Relaxed surfaces of HgCd3S4 (P-43m)

Miller indices refer to the conventional cell with roughly a = 5.9 Å. A slab's termination, or an adsorbate's site, needn't be the most stable one. Unless it was free, the lattice is the bulk crystal's, which may come from another functional.

A (310) slab (27 Cd, 9 Hg and 36 S atoms), relaxed in r2SCAN+rVV10 with the first 24 atoms held:
72
Lattice="5.8596 0 0 0 18.5298 0 0 0 33.8363" pbc="T T F"
S 1.476 0.92 14.615
Cd 0 5.559 14.602
S 1.476 10.198 14.588
Hg 0 14.824 14.602
Cd 2.93 2.779 15.528
S 4.384 7.398 15.522
Cd 2.93 12.044 15.528
S 4.384 16.69 15.535
S 1.476 4.639 16.441
Cd 0 0 16.455
Hg 0 9.265 16.455
S 1.476 13.891 16.468
S 4.384 1.839 17.375
Cd 2.93 6.485 17.381
S 4.384 11.131 17.388
Cd 2.93 15.75 17.381
Hg 0 3.706 18.308
S 1.476 8.332 18.321
Cd 0 12.971 18.308
S 1.476 17.61 18.294
Cd 2.93 0.926 19.234
S 4.384 5.572 19.241
Cd 2.93 10.191 19.234
S 4.384 14.81 19.228
S 4.155 1.974 8.07
Hg 5.791 0.346 8.378
S 1.571 17.367 9.033
Cd 5.366 3.597 9.572
S 4.219 5.714 9.825
S 4.193 14.953 9.88
Cd 2.834 0.824 10.005
Hg 5.85 13.341 10.196
S 1.651 11.848 10.842
S 1.438 2.772 10.895
Cd 5.809 16.631 10.929
Hg 5.402 7.295 11.347
Cd 2.86 4.74 11.712
S 4.242 9.417 11.673
S 4.394 0.021 11.832
Cd 2.937 13.824 11.844
Cd 0.047 10.996 12.675
S 1.48 15.732 12.738
S 1.468 6.543 12.78
Hg 5.813 1.914 12.868
S 4.305 3.786 13.631
Cd 3.015 8.446 13.631
S 4.444 12.915 13.669
Cd 2.924 17.584 13.667
S 1.537 2.813 20.181
Cd 0.103 7.283 20.211
S 1.402 11.99 20.197
Hg 5.857 16.697 20.172
Cd 2.91 13.84 21.011
S 4.378 0.028 21.091
S 4.395 9.189 21.05
Cd 2.978 4.754 21.167
Cd 5.859 1.916 21.987
S 1.472 15.683 22.022
Hg 5.857 10.961 22.142
S 1.34 6.353 22.169
Cd 2.538 8.445 22.522
S 4.323 12.938 22.941
Cd 2.865 17.634 22.904
S 4.578 3.886 22.98
Cd 2.904 2.399 23.637
Cd 5.719 14.891 23.817
S 1.247 0.774 23.94
S 1.308 9.964 24.055
Cd 2.391 12.125 24.284
S 4.474 16.877 24.783
Cd 2.805 15.383 25.437
S 1.167 13.742 25.755

A (211) slab (15 Cd, 5 Hg and 20 S atoms), relaxed in r2SCAN+rVV10 with the first 16 atoms held:
40
Lattice="8.2868 0 0 0 10.1492 0 0 0 25.1448" pbc="T T F"
Cd 2.072 6.766 10.778
Cd 6.215 6.766 10.778
S 2.057 9.297 10.77
S 6.23 9.297 10.77
Cd 0 0 11.974
Hg 4.143 0 11.974
S 0 2.531 11.992
S 4.143 2.556 11.974
Cd 2.072 3.383 13.17
Cd 6.215 3.383 13.17
S 2.087 5.914 13.162
S 6.2 5.914 13.162
Hg 0 6.766 14.367
Cd 4.143 6.766 14.367
S 0 9.322 14.367
S 4.143 9.297 14.384
S 4.157 9.516 6.986
S 0.014 9.562 6.998
Hg 4.151 7.527 8.129
S 2.127 2.693 8.188
S 6.217 2.695 8.18
Cd 0.005 7.563 8.151
Cd 2.084 0.22 8.304
Cd 6.229 0.222 8.303
Hg 0.029 2.917 9.441
Cd 4.178 3.079 9.504
S 4.142 5.772 9.674
S 8.285 5.782 9.667
S 2.507 2.55 15.529
Cd 6.203 0.019 15.636
Cd 2.055 0.067 15.625
S 6.676 2.572 15.579
Cd 0.7 3.93 16.277
Hg 5.063 4.14 16.338
S 3.502 5.866 16.724
S 7.674 5.894 16.738
Cd 4.25 8.063 17.647
Cd 0.11 8.081 17.656
S 2.144 9.361 17.996
S 6.274 9.365 18.013
